Relaxed structures from a DFT study of TiHBr3 adsorbed on Al-terminated γ-TiAl(110)

They can include metastable forms and reference structures, such as a clean host or a free molecule. Learned potentials proposed many of the starting structures, and made any amorphous part.

A slab (Al48Br3HTi37), relaxed in rev-vdW-DF2 with the first 48 atoms held:
89
Lattice="12.1905 0 0 -4.0635 11.2331 0 0 0 25" pbc="T T F"
Al 0 1.404 6
Al 4.064 1.404 6
Al 8.127 1.404 6
Al 0 4.212 6
Al 4.064 4.212 6
Al 8.127 4.212 6
Al 0 7.021 6
Al 4.064 7.021 6
Al 8.127 7.021 6
Al 0 9.829 6
Al 4.064 9.829 6
Al 8.127 9.829 6
Ti 2.032 0 7.404
Ti 6.095 0 7.404
Ti 10.159 0 7.404
Ti 2.032 2.808 7.404
Ti 6.095 2.808 7.404
Ti 10.159 2.808 7.404
Ti -2.032 5.617 7.404
Ti 2.032 5.617 7.404
Ti 6.095 5.617 7.404
Ti -2.032 8.425 7.404
Ti 2.032 8.425 7.404
Ti 6.095 8.425 7.404
Al 0 1.404 8.808
Al 4.064 1.404 8.808
Al 8.127 1.404 8.808
Al 0 4.212 8.808
Al 4.064 4.212 8.808
Al 8.127 4.212 8.808
Al 0 7.021 8.808
Al 4.064 7.021 8.808
Al 8.127 7.021 8.808
Al 0 9.829 8.808
Al 4.064 9.829 8.808
Al 8.127 9.829 8.808
Ti 2.032 0 10.212
Ti 6.095 0 10.212
Ti 10.159 0 10.212
Ti 2.032 2.808 10.212
Ti 6.095 2.808 10.212
Ti 10.159 2.808 10.212
Ti -2.032 5.617 10.212
Ti 2.032 5.617 10.212
Ti 6.095 5.617 10.212
Ti -2.032 8.425 10.212
Ti 2.032 8.425 10.212
Ti 6.095 8.425 10.212
Al 0.004 1.398 11.628
Al 4.067 1.414 11.644
Al 8.124 1.412 11.638
Al 0.001 4.229 11.633
Al 4.066 4.199 11.635
Al 8.12 4.198 11.649
Al 0.001 7.018 11.639
Al 4.065 7.023 11.618
Al 8.125 7.016 11.629
Al 0.002 9.829 11.627
Al 4.061 9.835 11.626
Al 8.129 9.831 11.631
Ti 10.155 0.011 13.041
Ti 1.986 2.814 13.043
Ti 10.218 2.817 13.039
Ti 6.096 5.596 13.028
Ti -2.035 8.423 13.037
Ti 2.036 8.434 13.037
Ti 6.095 8.421 13.026
Ti 2.051 0.008 13.054
Ti 6.09 0.023 13.069
Ti 2.067 5.613 13.058
Ti 10.124 5.606 13.07
Ti 6.082 2.792 13.159
Al 4.066 7.041 14.334
Al -0.008 9.808 14.344
Al 4.074 9.824 14.341
Al 0.003 1.397 14.386
Al 0.003 4.231 14.385
Al 0.004 7.013 14.35
Al 8.116 7.03 14.356
Al 8.124 9.836 14.351
Al 3.991 1.406 14.511
Al 8.216 1.386 14.456
Al 4.008 4.229 14.454
Al 8.157 4.221 14.491
Ti 6.165 2.85 15.897
H 7.545 4.047 16.1
Br 4.791 4.727 16.908
Br 4.378 1.213 16.971
Br 7.952 1.357 16.982

A slab (Al48Br3HTi37, net moment 0.4 μB), relaxed in rev-vdW-DF2 with the first 48 atoms held:
89
Lattice="12.1905 0 0 -4.0635 11.2331 0 0 0 25" pbc="T T F"
Al 0 1.404 6
Al 4.064 1.404 6
Al 8.127 1.404 6
Al 0 4.212 6
Al 4.064 4.212 6
Al 8.127 4.212 6
Al 0 7.021 6
Al 4.064 7.021 6
Al 8.127 7.021 6
Al 0 9.829 6
Al 4.064 9.829 6
Al 8.127 9.829 6
Ti 2.032 0 7.404
Ti 6.095 0 7.404
Ti 10.159 0 7.404
Ti 2.032 2.808 7.404
Ti 6.095 2.808 7.404
Ti 10.159 2.808 7.404
Ti -2.032 5.617 7.404
Ti 2.032 5.617 7.404
Ti 6.095 5.617 7.404
Ti -2.032 8.425 7.404
Ti 2.032 8.425 7.404
Ti 6.095 8.425 7.404
Al 0 1.404 8.808
Al 4.064 1.404 8.808
Al 8.127 1.404 8.808
Al 0 4.212 8.808
Al 4.064 4.212 8.808
Al 8.127 4.212 8.808
Al 0 7.021 8.808
Al 4.064 7.021 8.808
Al 8.127 7.021 8.808
Al 0 9.829 8.808
Al 4.064 9.829 8.808
Al 8.127 9.829 8.808
Ti 2.032 0 10.212
Ti 6.095 0 10.212
Ti 10.159 0 10.212
Ti 2.032 2.808 10.212
Ti 6.095 2.808 10.212
Ti 10.159 2.808 10.212
Ti -2.032 5.617 10.212
Ti 2.032 5.617 10.212
Ti 6.095 5.617 10.212
Ti -2.032 8.425 10.212
Ti 2.032 8.425 10.212
Ti 6.095 8.425 10.212
Al -0.004 1.394 11.627
Al 4.066 1.413 11.629
Al 8.129 1.408 11.629
Al -0.001 4.199 11.615
Al 8.136 4.22 11.638
Al 0.005 7.039 11.614
Al 4.056 7.006 11.635
Al 8.124 7.017 11.645
Al 0.005 9.843 11.631
Al 4.063 9.826 11.626
Al 8.121 9.815 11.634
Al 4.061 4.22 11.655
Ti 2.023 0.002 13.04
Ti 6.103 0.035 13.046
Ti 2.011 2.809 13.047
Ti 10.158 2.806 13.034
Ti -1.96 5.622 13.008
Ti 1.956 5.62 13.027
Ti -2.01 8.43 13.033
Ti 2.033 8.435 13.044
Ti 6.097 11.205 13.033
Ti 6.129 2.839 13.075
Ti 6.093 8.381 13.07
Ti 6.091 5.595 13.163
Al 4.047 1.41 14.328
Al 4.048 9.844 14.337
Al -0.013 1.395 14.355
Al 8.161 1.4 14.359
Al -0.011 4.201 14.377
H 6.462 4.239 14.441
Al 0.002 7.038 14.369
Al 3.951 7.028 14.408
Al 8.21 7.024 14.377
Al 0.008 9.847 14.353
Al 8.133 9.816 14.359
Al 3.865 4.222 14.511
Al 8.414 4.22 14.56
Ti 6.057 5.669 15.83
Br 4.47 3.911 16.943
Br 8.049 4.491 17.036
Br 4.941 7.55 16.961

A slab (Al48Br3HTi37), relaxed in rev-vdW-DF2 with the first 48 atoms held:
89
Lattice="12.1905 0 0 -4.0635 11.2331 0 0 0 25" pbc="T T F"
Al 0 1.404 6
Al 4.064 1.404 6
Al 8.127 1.404 6
Al 0 4.212 6
Al 4.064 4.212 6
Al 8.127 4.212 6
Al 0 7.021 6
Al 4.064 7.021 6
Al 8.127 7.021 6
Al 0 9.829 6
Al 4.064 9.829 6
Al 8.127 9.829 6
Ti 2.032 0 7.404
Ti 6.095 0 7.404
Ti 10.159 0 7.404
Ti 2.032 2.808 7.404
Ti 6.095 2.808 7.404
Ti 10.159 2.808 7.404
Ti -2.032 5.617 7.404
Ti 2.032 5.617 7.404
Ti 6.095 5.617 7.404
Ti -2.032 8.425 7.404
Ti 2.032 8.425 7.404
Ti 6.095 8.425 7.404
Al 0 1.404 8.808
Al 4.064 1.404 8.808
Al 8.127 1.404 8.808
Al 0 4.212 8.808
Al 4.064 4.212 8.808
Al 8.127 4.212 8.808
Al 0 7.021 8.808
Al 4.064 7.021 8.808
Al 8.127 7.021 8.808
Al 0 9.829 8.808
Al 4.064 9.829 8.808
Al 8.127 9.829 8.808
Ti 2.032 0 10.212
Ti 6.095 0 10.212
Ti 10.159 0 10.212
Ti 2.032 2.808 10.212
Ti 6.095 2.808 10.212
Ti 10.159 2.808 10.212
Ti -2.032 5.617 10.212
Ti 2.032 5.617 10.212
Ti 6.095 5.617 10.212
Ti -2.032 8.425 10.212
Ti 2.032 8.425 10.212
Ti 6.095 8.425 10.212
Al 0.003 1.397 11.607
Al 4.061 1.39 11.641
Al 0.004 4.248 11.614
Al 4.073 4.195 11.638
Al 8.114 4.192 11.63
Al 0.007 7.028 11.644
Al 4.069 7.025 11.623
Al 8.121 7.002 11.624
Al 8.123 9.816 11.617
Al 4.058 9.853 11.647
Al 8.121 1.396 11.654
Al 0.014 9.836 11.653
Ti 10.196 0.008 13.042
Ti 1.961 2.843 12.981
Ti 10.25 2.835 13.012
Ti 6.089 5.579 13.02
Ti -2.073 8.388 13.047
Ti 2.061 8.44 13.031
Ti 6.113 8.409 13.014
Ti -2.068 11.202 13.028
Ti 2.09 5.627 13.064
Ti 10.132 5.605 13.052
Ti 6.059 2.739 13.156
Ti 6.098 0.04 13.328
Al 8.133 4.188 14.343
Al 0.017 7.018 14.348
Al 0.02 1.412 14.369
Al 3.792 1.411 14.397
Al 8.323 1.454 14.448
Al 0.02 4.249 14.362
Al 4.086 7.034 14.357
Al 8.094 6.983 14.371
Al -0.119 9.782 14.37
Al 4.192 9.814 14.357
Al 8.116 9.812 14.355
Al 4.057 4.207 14.469
Ti 5.888 2.208 15.839
H 4.179 1.602 16.038
Br 1.865 10.812 16.23
Br 8.184 2.147 16.972
Br 4.802 4.16 17.025
